Relaxed structures from a DFT study of interstitial H in amorphous In-Ga-Zn oxide (In:Ga:Zn = 4:2:3)

They can include metastable forms and reference structures, such as a clean host or a free molecule. Learned potentials proposed many of the starting structures, and made any amorphous part.

A periodic cell (Ga16HIn32O96Zn24, charge +1), relaxed in r2SCAN:
169
Lattice="12.8314 0 0 0 12.8314 0 0 0 12.8314" pbc="T T T"
O 4.747 2.687 0.149
Zn 7.284 9.461 0.19
O 5.428 10.321 0.329
O 0.735 12.317 0.284
In 6.729 1.767 0.353
O 12.394 4.5 0.391
O 2.182 9.351 0.468
O 9.58 12.554 0.454
Zn 0.575 1.426 0.584
Zn 4.064 8.956 0.584
O 8.629 2.716 0.749
O 6.311 5.629 0.75
Zn 8.396 6.181 0.778
O 1.977 6.517 1.016
In 1.726 4.407 1.065
O 7.834 7.938 1.207
In 3.706 1.067 1.271
Zn 5.242 4.152 1.433
O 11.803 7.15 1.444
O 1.897 2.333 1.452
O 5.796 0.437 1.581
In 10.297 1.595 1.577
Zn 11.353 9.115 1.655
In 1.648 10.944 1.656
O 7.679 10.657 1.763
O 9.119 5.091 2.206
O 4.692 7.901 2.22
O 3.529 11.762 2.207
In 11.325 5.064 2.274
Zn 6.401 7.034 2.271
In 5.72 11.255 2.284
O 3.593 4.51 2.427
Zn 3.488 6.425 2.35
In 9.369 11.615 2.378
O 11.238 12.679 2.405
O 6.487 3.054 2.463
O 0.316 9.479 2.61
Ga 8.281 3.383 2.711
In 0.798 7.397 2.672
O 11.182 3.046 2.854
Zn 8.085 8.945 2.934
O 0.588 5.193 2.967
O 10.003 9.63 3.004
O 8.865 1.583 3.269
H 1.525 2.446 3.344
O 3.878 1.513 3.386
Zn 5.88 1.408 3.529
O 1.138 11.948 3.498
O 7.681 7.128 3.819
O 6.157 9.659 3.755
Ga 12.291 12.611 3.849
O 2.61 7.344 3.924
Zn 3.675 3.33 4.011
O 10.85 6.218 4.01
Ga 9.039 5.924 4.12
In 4.393 8.578 4.218
O 5.554 12.325 4.219
O 1.625 2.794 4.266
In 3.381 12.363 4.272
O 8.768 4.073 4.448
O 8.605 11.759 4.359
Ga 0.697 4.436 4.6
In 0.621 10.068 4.657
O 2.982 10.158 4.801
In 10.544 2.724 4.871
O 0.158 7.893 4.852
Ga 8.327 0.667 5.025
Zn 9.985 10.12 4.979
O 11.636 11.275 5.003
O 12.343 1.168 5.059
O 6.929 1.986 5.214
O 5.362 7.081 5.265
In 6.771 10.924 5.372
O 12.036 4.006 5.545
Ga 1.184 1.548 5.723
O 4.19 3.666 5.801
O 2.18 0.065 5.896
Zn 5.079 5.339 5.905
In 11.296 7.022 5.891
O 9.842 1.092 5.97
Zn 7.709 3.615 6.023
O 1.647 5.176 5.981
In 1.803 7.218 5.966
O 8.243 9.437 6.02
O 9.152 6.611 6.056
In 7.195 7.499 6.174
Zn 11.216 12.646 6.459
O 11.019 9.019 6.562
O 5.173 10.378 6.592
O 7.371 12.655 6.606
O 6.871 5.179 6.745
Ga 3.331 9.98 6.653
O 1.024 10.241 6.716
Zn 6.025 1.519 6.858
O 3.377 8.145 6.891
O 9.479 3.506 7.01
O 1.315 2.564 7.23
O 4.471 0.594 7.402
In 2.887 4.069 7.455
Zn 9.389 5.387 7.536
In 12.49 3.977 7.576
Zn 9.419 9.466 7.636
Zn 1.633 12.024 7.615
O 11.394 5.824 7.708
O 0.546 7.692 7.716
Ga 12.55 9.329 7.651
O 10.057 11.524 7.828
O 4.381 5.517 7.888
O 12.548 12.688 7.942
Ga 8.383 12.24 8.099
O 6.162 7.824 8.211
O 3.14 10.879 8.246
Ga 4.366 7.325 8.294
In 5.22 11.581 8.329
O 6.5 2.62 8.493
O 11.71 2.451 8.762
In 9.56 2.561 8.803
In 6.309 4.72 8.771
O 1.282 4.833 8.775
O 7.221 11.008 8.766
Ga 3.752 1.29 8.95
O 2.075 0.501 9.247
O 8.416 5.055 9.186
O 9 8.532 9.244
Ga 11.474 11.694 9.228
O 8.428 0.85 9.257
Ga 0.263 1.266 9.276
In 0.049 6.497 9.29
O 11.844 9.868 9.257
O 3.57 3.06 9.403
O 3.263 7.671 9.723
In 6.938 9.152 9.79
Zn 3.18 9.596 9.848
O 5.145 0.441 9.913
Ga 6.785 1.454 10.024
O 5.055 10.295 10.176
Zn 1.879 3.76 10.299
In 8.942 6.614 10.421
O 12.553 12.691 10.51
O 5.437 5.133 10.645
O 11.847 5.214 10.569
O 1.676 10.375 10.673
O 10.237 11.618 10.684
O 0.745 2.333 10.831
O 9.904 2.789 10.834
In 10.195 9.51 10.88
O 7.14 7.471 11.131
O 0.677 7.433 11.195
In 1.775 12.329 11.173
O 7.027 2.837 11.293
Zn 4.417 3.666 11.339
In 11.819 3.293 11.439
O 10.48 7.579 11.41
O 8.146 10.083 11.451
In 2.638 6.782 11.639
O 6.945 0.206 11.684
In 5.199 11.807 11.66
Zn 8.538 11.997 11.675
Ga 8.626 3.565 11.859
O 2.627 4.651 11.859
Ga 5.873 6.408 11.903
Zn 0.685 9.352 11.943
O 9.082 5.288 12.092
O 3.472 0.006 12.257
In 11.957 6.438 12.301
O 4.427 7.422 12.31
In 11.503 12.183 12.395
O 11.694 9.976 12.654
O 11.647 1.587 12.806

A periodic cell (Ga16HIn32O96Zn24, charge +1), relaxed in HSE06:
169
Lattice="12.8314 0 0 0 12.8314 0 0 0 12.8314" pbc="T T T"
O 4.758 2.688 0.14
Zn 7.281 9.466 0.196
In 6.731 1.768 0.344
O 5.423 10.334 0.331
O 0.731 12.303 0.29
O 12.387 4.513 0.402
O 2.187 9.377 0.468
O 9.604 12.539 0.461
Zn 0.572 1.4 0.612
Zn 4.067 8.955 0.58
O 8.633 2.702 0.732
O 6.304 5.64 0.752
Zn 8.379 6.161 0.795
O 1.95 6.513 1.021
In 1.722 4.413 1.06
O 7.832 7.937 1.21
In 3.714 1.079 1.266
O 1.896 2.344 1.439
Zn 5.249 4.148 1.43
O 11.8 7.141 1.442
O 5.792 0.443 1.566
In 10.291 1.585 1.572
Zn 11.364 9.11 1.659
In 1.654 10.94 1.666
O 7.677 10.674 1.764
O 9.123 5.076 2.213
O 4.686 7.901 2.229
O 3.524 11.772 2.212
In 11.321 5.064 2.281
Zn 3.463 6.439 2.343
Zn 6.398 7.044 2.271
In 5.724 11.267 2.279
O 3.593 4.522 2.406
In 9.368 11.614 2.382
O 11.221 12.688 2.429
O 6.501 3.055 2.455
O 0.33 9.457 2.62
Ga 8.291 3.373 2.714
In 0.787 7.382 2.687
O 11.163 3.047 2.837
Zn 8.089 8.944 2.927
O 0.574 5.193 2.975
O 10.001 9.641 2.998
O 8.862 1.579 3.254
H 1.528 2.467 3.318
O 3.883 1.515 3.374
Zn 5.885 1.412 3.523
O 1.126 11.915 3.5
O 6.146 9.673 3.748
O 7.688 7.118 3.817
O 2.6 7.353 3.932
Ga 12.288 12.591 3.856
Zn 3.666 3.336 3.991
O 10.844 6.204 4.022
Ga 9.035 5.913 4.133
O 1.62 2.801 4.241
In 4.395 8.577 4.209
O 5.554 12.324 4.208
In 3.394 12.361 4.263
O 8.597 11.765 4.353
O 8.785 4.059 4.454
Ga 0.697 4.437 4.604
In 0.62 10.056 4.658
In 10.559 2.715 4.842
O 3.001 10.152 4.806
O 0.15 7.887 4.867
Ga 8.335 0.668 5.024
Zn 9.98 10.121 4.977
O 11.636 11.263 5.01
O 12.364 1.15 5.053
O 6.936 1.977 5.219
O 5.373 7.116 5.281
In 6.77 10.927 5.362
O 12.042 3.972 5.538
Ga 1.202 1.551 5.7
O 4.162 3.714 5.776
O 2.2 0.071 5.874
O 9.861 1.103 5.941
Zn 5.086 5.363 5.916
In 11.285 7.013 5.894
Zn 7.724 3.611 6.032
O 1.627 5.197 5.98
In 1.794 7.23 5.975
O 8.236 9.439 6.021
O 9.145 6.604 6.064
In 7.201 7.503 6.184
Zn 11.227 12.649 6.464
O 11.012 8.998 6.566
Ga 3.366 9.97 6.645
O 5.191 10.399 6.6
O 7.39 12.65 6.601
O 6.866 5.173 6.745
O 1.007 10.231 6.704
Zn 6.043 1.498 6.871
O 3.366 8.141 6.903
O 9.457 3.497 7.056
O 1.345 2.583 7.188
O 4.481 0.586 7.427
In 2.89 4.084 7.44
In 12.51 3.961 7.558
Zn 9.397 5.381 7.558
Ga 12.544 9.318 7.645
Zn 9.422 9.464 7.638
Zn 1.637 12.016 7.595
O 11.412 5.802 7.689
O 0.543 7.689 7.735
O 10.054 11.534 7.835
O 4.385 5.517 7.9
O 12.554 12.667 7.956
Ga 8.377 12.233 8.104
O 6.156 7.85 8.21
O 3.141 10.87 8.227
Ga 4.372 7.325 8.298
In 5.208 11.584 8.341
O 6.478 2.622 8.501
O 11.731 2.416 8.703
In 9.613 2.51 8.799
In 6.316 4.718 8.769
O 1.278 4.829 8.755
O 7.204 11.028 8.78
Ga 3.752 1.292 8.961
O 8.425 0.855 9.245
O 8.379 5.143 9.187
O 11.832 9.859 9.245
Ga 11.478 11.679 9.232
O 2.076 0.502 9.261
Ga 0.259 1.245 9.292
In 0.044 6.478 9.283
O 8.984 8.556 9.258
O 3.555 3.061 9.398
O 3.288 7.673 9.737
In 6.931 9.173 9.789
Zn 3.178 9.599 9.84
O 5.144 0.454 9.928
Ga 6.784 1.458 10.02
O 5.05 10.319 10.184
Zn 1.864 3.756 10.282
In 8.896 6.651 10.451
O 12.558 12.676 10.521
O 5.455 5.126 10.649
O 11.895 5.209 10.591
O 1.681 10.382 10.675
O 10.248 11.608 10.689
O 0.716 2.344 10.817
O 9.932 2.834 10.811
In 10.193 9.507 10.883
O 7.1 7.506 11.143
O 0.681 7.426 11.192
In 1.778 12.321 11.18
O 7.048 2.82 11.292
Zn 4.401 3.674 11.328
O 10.484 7.574 11.39
In 11.829 3.305 11.477
O 8.155 10.078 11.458
In 2.628 6.772 11.628
O 6.945 0.199 11.69
In 5.197 11.821 11.667
Zn 8.54 11.987 11.696
Ga 8.636 3.564 11.847
O 2.608 4.654 11.849
Ga 5.858 6.409 11.905
Zn 0.695 9.351 11.943
O 9.045 5.295 12.085
O 3.466 0.006 12.263
In 11.961 6.45 12.299
O 4.398 7.39 12.336
In 11.508 12.172 12.391
O 11.694 9.975 12.652
O 11.649 1.584 12.819

A periodic cell (Ga16HIn32O96Zn24, charge -1), relaxed in r2SCAN:
169
Lattice="12.8314 0 0 0 12.8314 0 0 0 12.8314" pbc="T T T"
Zn 0.675 1.534 0.148
O 4.803 2.698 0.147
Zn 7.295 9.467 0.183
O 0.765 12.341 0.224
In 6.739 1.749 0.326
O 12.396 4.526 0.326
O 5.439 10.304 0.326
O 2.195 9.412 0.397
O 9.588 12.556 0.457
Zn 4.052 8.956 0.636
O 8.633 2.699 0.728
O 6.269 5.657 0.827
Zn 8.344 6.174 0.829
O 2.01 2.35 1.089
In 1.746 4.406 1.097
O 1.997 6.522 1.063
In 3.706 1.063 1.222
O 7.786 7.94 1.219
O 5.799 0.401 1.529
In 10.344 1.597 1.525
Zn 5.234 4.128 1.492
O 11.84 7.158 1.469
In 1.633 10.961 1.628
Zn 11.415 9.123 1.661
O 7.687 10.643 1.796
O 9.136 5.081 2.204
In 11.337 5.063 2.241
O 3.525 11.76 2.167
O 4.635 7.912 2.277
In 5.705 11.225 2.282
O 6.524 3.015 2.448
Zn 3.496 6.385 2.415
Zn 6.365 7.081 2.351
In 9.378 11.636 2.389
O 11.252 12.684 2.404
O 3.596 4.472 2.494
O 0.375 9.436 2.627
Ga 8.308 3.367 2.706
O 11.189 3.045 2.789
In 0.811 7.335 2.766
Zn 8.136 8.937 2.921
O 0.573 5.131 2.952
O 10.038 9.643 2.987
O 3.912 1.492 3.348
O 8.924 1.592 3.302
Zn 5.891 1.388 3.492
O 1.149 11.928 3.476
O 7.746 7.141 3.82
O 6.115 9.603 3.772
Ga 12.327 12.616 3.839
O 10.888 6.253 3.976
O 2.618 7.23 4.021
Zn 3.477 3.231 4.07
Ga 9.088 5.909 4.132
O 5.571 12.312 4.176
In 3.361 12.386 4.229
In 4.354 8.511 4.334
O 1.622 2.724 4.381
O 8.782 4.065 4.44
O 8.621 11.764 4.36
Ga 0.605 4.222 4.532
In 0.668 10.053 4.676
In 10.505 2.589 4.773
O 2.973 10.192 4.775
O 0.236 7.883 4.926
Zn 10.01 10.112 4.974
O 11.662 11.253 4.979
Ga 8.243 0.629 5.13
O 12.312 1.113 5.112
O 6.886 1.994 5.234
O 5.416 6.93 5.187
In 6.785 10.885 5.334
O 11.883 3.923 5.475
Ga 1.201 1.573 5.746
O 2.163 0.044 5.878
O 4.213 3.542 5.922
In 11.346 7.024 5.878
O 9.784 1.072 6.035
Zn 7.788 3.567 6.045
O 1.352 5.024 6.015
Zn 5.166 5.224 5.955
O 9.212 6.607 6.042
O 8.262 9.405 6.003
In 1.837 7.079 6.104
In 7.225 7.444 6.142
Zn 11.224 12.633 6.432
O 11.026 9.026 6.561
Ga 3.341 10.068 6.632
O 5.173 10.479 6.563
O 7.356 12.553 6.592
Zn 5.584 2.028 6.7
O 6.98 5.169 6.726
O 3.52 8.244 6.721
O 1.022 10.269 6.747
O 9.492 3.51 7.057
O 4.427 0.698 7.38
O 1.262 2.453 7.39
In 12.485 3.95 7.468
In 2.819 4.24 7.527
Zn 9.426 5.394 7.54
H 2.59 6.243 7.585
Zn 9.42 9.453 7.63
Zn 1.636 12.051 7.606
O 11.424 5.809 7.664
Ga 12.539 9.36 7.673
O 0.515 7.739 7.789
O 10.074 11.524 7.827
O 12.546 12.715 7.932
O 4.6 5.448 7.953
O 6.179 7.843 8.143
Ga 8.39 12.226 8.066
Ga 4.364 7.296 8.182
O 3.179 10.949 8.234
In 5.275 11.691 8.26
O 6.461 2.685 8.451
In 9.595 2.503 8.785
O 11.724 2.517 8.847
In 6.413 4.767 8.828
O 7.239 11.013 8.78
O 1.152 4.724 8.905
Ga 3.737 1.336 8.956
O 8.409 0.844 9.221
Ga 0.325 1.319 9.204
O 8.467 5.143 9.205
Ga 11.488 11.735 9.229
O 2.096 0.503 9.273
In 0.015 6.457 9.276
O 9.031 8.544 9.265
O 11.823 9.901 9.279
O 3.561 3.095 9.449
O 3.349 7.685 9.677
In 6.927 9.15 9.76
Zn 3.238 9.605 9.786
O 5.157 0.459 9.867
Ga 6.769 1.486 9.943
O 5.079 10.318 10.143
Zn 1.907 3.731 10.394
In 8.979 6.653 10.486
O 12.586 12.714 10.481
O 11.643 5.331 10.566
O 1.666 10.316 10.569
O 5.508 5.151 10.715
O 10.249 11.664 10.691
O 9.859 2.804 10.814
O 0.735 2.325 10.899
In 10.199 9.551 10.888
O 7.138 7.508 11.143
In 1.801 12.249 11.126
O 7.019 2.828 11.246
O 0.691 7.415 11.184
In 11.777 3.358 11.338
Zn 4.458 3.697 11.358
O 8.15 10.111 11.45
O 6.95 0.209 11.649
In 2.669 6.811 11.61
O 10.408 7.661 11.592
In 5.232 11.792 11.641
Zn 8.548 12.025 11.662
Ga 8.594 3.572 11.847
O 2.676 4.705 11.871
Zn 0.695 9.353 11.902
Ga 5.889 6.441 11.958
O 8.993 5.295 12.12
O 3.498 12.806 12.199
In 11.965 6.488 12.319
O 4.435 7.464 12.318
In 11.532 12.217 12.385
O 11.631 1.609 12.722
O 11.738 10.008 12.656

A periodic cell (Ga16HIn32O96Zn24, charge -1), relaxed in HSE06:
169
Lattice="12.8314 0 0 0 12.8314 0 0 0 12.8314" pbc="T T T"
O 4.821 2.703 0.135
Zn 0.67 1.511 0.19
Zn 7.287 9.463 0.189
O 0.763 12.328 0.234
In 6.743 1.747 0.307
O 12.384 4.538 0.349
O 5.432 10.314 0.331
O 2.193 9.431 0.417
O 9.61 12.537 0.468
Zn 4.048 8.953 0.629
O 8.634 2.685 0.704
O 6.258 5.672 0.828
Zn 8.324 6.147 0.845
O 2.023 2.365 1.067
In 1.747 4.413 1.094
O 1.971 6.515 1.073
In 3.72 1.079 1.217
O 7.792 7.934 1.224
O 5.801 0.412 1.519
In 10.332 1.586 1.528
Zn 5.245 4.125 1.488
O 11.83 7.151 1.462
In 1.639 10.961 1.644
Zn 11.424 9.119 1.668
O 7.684 10.65 1.799
O 9.139 5.064 2.211
In 11.33 5.065 2.249
O 3.521 11.773 2.171
O 4.632 7.912 2.28
In 5.71 11.238 2.277
O 6.537 3.023 2.447
Zn 3.473 6.399 2.409
Zn 6.364 7.094 2.355
In 9.373 11.632 2.395
O 11.23 12.691 2.436
O 3.602 4.486 2.476
O 0.381 9.418 2.641
Ga 8.316 3.362 2.713
O 11.178 3.046 2.772
In 0.801 7.327 2.773
Zn 8.146 8.932 2.915
O 0.558 5.136 2.952
O 10.037 9.652 2.985
O 3.919 1.493 3.337
O 8.926 1.599 3.286
Zn 5.899 1.394 3.485
O 1.136 11.899 3.48
O 7.752 7.131 3.823
O 6.101 9.619 3.77
Ga 12.322 12.595 3.851
Zn 3.473 3.237 4.045
O 10.882 6.237 3.99
O 2.609 7.252 4.021
Ga 9.084 5.898 4.153
O 5.569 12.31 4.165
In 3.376 12.384 4.218
O 1.618 2.736 4.344
In 4.353 8.515 4.32
O 8.608 11.773 4.35
O 8.799 4.054 4.449
Ga 0.6 4.227 4.527
In 10.522 2.577 4.741
In 0.672 10.04 4.679
O 2.985 10.19 4.78
O 0.227 7.878 4.939
Zn 10.009 10.113 4.974
O 11.663 11.242 4.993
Ga 8.248 0.626 5.142
O 12.338 1.097 5.112
O 6.892 1.983 5.243
O 5.42 6.964 5.199
In 6.781 10.887 5.328
O 11.894 3.885 5.477
Ga 1.227 1.585 5.713
O 2.185 0.054 5.854
O 4.211 3.564 5.901
In 11.343 7.009 5.883
O 9.804 1.085 6.006
O 1.346 5.047 5.989
Zn 5.171 5.246 5.959
O 8.254 9.404 6.002
Zn 7.805 3.56 6.058
O 9.209 6.601 6.053
In 1.834 7.089 6.103
In 7.229 7.444 6.147
Zn 11.24 12.644 6.442
O 11.021 9.002 6.567
Ga 3.369 10.068 6.625
O 5.185 10.503 6.573
O 7.38 12.537 6.586
Zn 5.56 2.046 6.695
O 6.975 5.167 6.716
O 3.508 8.248 6.735
O 1.007 10.262 6.739
O 9.467 3.505 7.113
O 1.328 2.497 7.325
O 4.427 0.704 7.402
In 12.514 3.93 7.454
In 2.816 4.245 7.493
Zn 9.437 5.39 7.565
H 2.598 6.231 7.561
Zn 9.42 9.443 7.627
Zn 1.635 12.054 7.581
O 11.442 5.784 7.651
Ga 12.537 9.345 7.666
O 0.512 7.73 7.802
O 10.07 11.533 7.837
O 4.6 5.452 7.957
O 12.552 12.693 7.955
O 6.174 7.865 8.141
Ga 8.383 12.22 8.075
Ga 4.369 7.298 8.177
O 3.175 10.952 8.217
In 5.259 11.704 8.27
O 6.429 2.7 8.45
In 9.654 2.453 8.788
O 11.754 2.465 8.779
In 6.41 4.772 8.819
O 7.214 11.04 8.8
O 1.158 4.723 8.878
Ga 3.728 1.341 8.97
O 8.404 0.857 9.203
O 8.425 5.236 9.202
Ga 11.488 11.71 9.234
O 2.086 0.513 9.295
Ga 0.302 1.278 9.264
In 0.016 6.436 9.267
O 9.003 8.573 9.275
O 11.814 9.886 9.268
O 3.553 3.092 9.465
O 3.361 7.686 9.675
In 6.913 9.174 9.755
Zn 3.235 9.608 9.774
O 5.158 0.472 9.874
Ga 6.764 1.5 9.92
O 5.07 10.339 10.15
Zn 1.887 3.72 10.371
In 8.915 6.696 10.513
O 12.588 12.686 10.502
O 11.718 5.309 10.592
O 1.682 10.323 10.589
O 5.527 5.144 10.721
O 10.257 11.652 10.698
O 9.899 2.851 10.794
O 0.704 2.329 10.906
In 10.193 9.547 10.887
In 1.81 12.242 11.143
O 7.046 2.808 11.233
O 0.7 7.41 11.185
O 7.093 7.551 11.161
Zn 4.44 3.699 11.339
In 11.788 3.37 11.408
O 10.429 7.647 11.537
O 8.16 10.102 11.462
In 2.666 6.792 11.571
In 5.233 11.8 11.646
O 6.948 0.196 11.658
Zn 8.548 12.01 11.688
Ga 8.605 3.569 11.831
O 2.652 4.707 11.854
Zn 0.709 9.348 11.912
Ga 5.869 6.444 11.96
O 8.956 5.302 12.107
O 3.5 12.806 12.205
In 11.975 6.497 12.316
O 4.4 7.439 12.327
In 11.534 12.198 12.39
O 11.629 1.597 12.744
O 11.737 10.003 12.658

A periodic cell (Ga16HIn32O96Zn24, charge -1), relaxed in r2SCAN:
169
Lattice="12.8314 0 0 0 12.8314 0 0 0 12.8314" pbc="T T T"
O 4.87 2.72 0.142
O 0.769 12.238 0.241
Zn 7.393 9.57 0.276
In 6.83 1.808 0.398
O 12.391 4.478 0.406
O 2.239 9.347 0.435
O 5.513 10.357 0.371
O 9.779 12.531 0.527
Zn 4.13 9.002 0.597
Zn 0.615 1.33 0.701
O 8.784 2.687 0.734
Zn 8.363 6.227 0.743
O 6.296 5.662 0.774
O 2.102 2.38 0.935
In 1.742 4.397 1.045
O 1.978 6.506 1.035
In 3.761 1.091 1.196
O 7.832 7.986 1.234
O 11.794 7.141 1.423
Zn 5.299 4.134 1.513
O 5.821 0.451 1.551
In 10.437 1.538 1.612
Zn 11.357 9.108 1.66
In 1.668 10.907 1.664
O 7.824 10.775 1.843
O 9.068 5.216 2.208
O 4.677 7.9 2.224
O 3.537 11.759 2.197
In 11.281 5.14 2.269
Zn 6.408 7.069 2.293
In 5.805 11.311 2.308
O 6.652 3.025 2.401
O 3.603 4.493 2.426
Zn 3.497 6.404 2.369
O 12.588 1.271 2.477
O 0.329 9.412 2.577
In 9.599 11.64 2.551
Ga 8.488 3.385 2.696
In 0.792 7.354 2.703
O 10.724 3.22 2.875
H 0.186 1.939 3.046
O 0.54 5.173 2.981
Zn 8.108 8.985 2.967
O 10.031 9.534 3.076
O 3.904 1.513 3.322
O 8.899 1.499 3.365
Zn 5.894 1.466 3.525
O 1.022 11.856 3.483
O 6.163 9.671 3.73
Ga 12.11 12.601 3.653
O 7.643 7.173 3.858
O 2.611 7.308 3.945
Zn 3.404 3.242 3.992
O 10.811 6.284 4.009
Ga 9 5.958 4.117
In 4.384 8.596 4.206
O 5.558 12.346 4.229
In 3.363 12.393 4.231
O 1.495 2.754 4.31
O 8.698 4.122 4.458
O 8.598 11.706 4.483
Ga 0.668 4.358 4.605
In 0.57 10.085 4.643
O 2.999 10.162 4.789
O 0.152 7.897 4.868
In 10.446 2.711 4.987
Zn 9.977 10.068 5.041
O 11.597 11.234 5.004
Ga 8.303 0.64 5.071
O 12.201 1.08 5.101
O 6.901 1.978 5.236
O 5.323 7.1 5.28
In 6.761 10.908 5.383
O 11.95 4.025 5.538
Ga 1.085 1.544 5.667
O 4.095 3.693 5.744
O 2.159 0.089 5.846
Zn 5.003 5.346 5.879
In 11.282 7.011 5.897
Zn 7.627 3.646 5.993
O 1.529 5.164 6.035
In 1.788 7.197 5.977
O 9.739 1.087 6.149
O 9.129 6.617 6.073
O 8.213 9.405 6.071
In 7.162 7.484 6.2
Zn 11.22 12.639 6.409
O 11.018 8.991 6.607
Ga 3.32 9.962 6.641
O 5.177 10.33 6.596
O 6.796 5.197 6.73
O 1.052 10.217 6.703
O 7.305 12.638 6.665
Zn 6.045 1.5 6.897
O 3.354 8.132 6.908
O 9.402 3.543 6.983
O 1.248 2.464 7.303
O 4.482 0.575 7.415
In 2.851 4.023 7.431
Zn 9.38 5.4 7.549
In 12.496 4.006 7.555
Zn 1.681 12.031 7.562
O 11.382 5.838 7.729
O 0.559 7.693 7.739
Ga 12.569 9.329 7.653
Zn 9.411 9.464 7.662
O 10.063 11.505 7.83
O 4.337 5.505 7.889
O 12.588 12.653 7.886
Ga 8.392 12.219 8.105
O 3.167 10.868 8.236
Ga 4.343 7.312 8.307
O 6.141 7.807 8.253
In 5.245 11.564 8.319
O 6.526 2.628 8.51
O 11.674 2.403 8.598
In 9.582 2.48 8.705
In 6.282 4.73 8.765
O 1.294 4.844 8.753
O 7.237 10.979 8.782
Ga 3.802 1.287 8.971
Ga 0.335 1.311 9.087
O 2.139 0.473 9.213
O 8.366 5.123 9.166
Ga 11.512 11.71 9.193
O 8.443 0.825 9.264
In 0.064 6.497 9.304
O 8.995 8.545 9.273
O 11.867 9.879 9.256
O 3.608 3.063 9.383
O 3.258 7.688 9.739
In 6.942 9.15 9.833
O 5.217 0.446 9.92
Zn 3.194 9.614 9.856
Ga 6.838 1.47 10.053
O 5.073 10.304 10.201
Zn 1.928 3.802 10.288
In 8.946 6.622 10.423
O 12.597 12.726 10.432
O 0.755 2.371 10.622
O 11.908 5.181 10.574
O 9.962 2.839 10.732
O 5.455 5.149 10.655
O 1.68 10.389 10.659
O 10.266 11.629 10.66
In 10.234 9.515 10.878
In 1.8 12.359 11.132
O 0.681 7.44 11.21
O 7.165 7.48 11.17
O 7.118 2.844 11.308
O 10.532 7.563 11.348
In 11.883 3.241 11.424
Zn 4.429 3.707 11.387
O 8.198 10.111 11.486
O 7.027 0.217 11.725
In 2.645 6.84 11.676
In 5.274 11.825 11.672
Ga 8.732 3.553 11.846
O 2.662 4.716 11.822
Zn 8.628 12.019 11.77
Ga 5.877 6.424 11.919
Zn 0.704 9.368 11.94
O 9.109 5.3 12.099
O 3.52 12.809 12.213
In 11.966 6.407 12.293
O 4.454 7.478 12.298
In 11.586 12.188 12.287
O 11.709 9.952 12.628
O 11.696 1.566 12.738
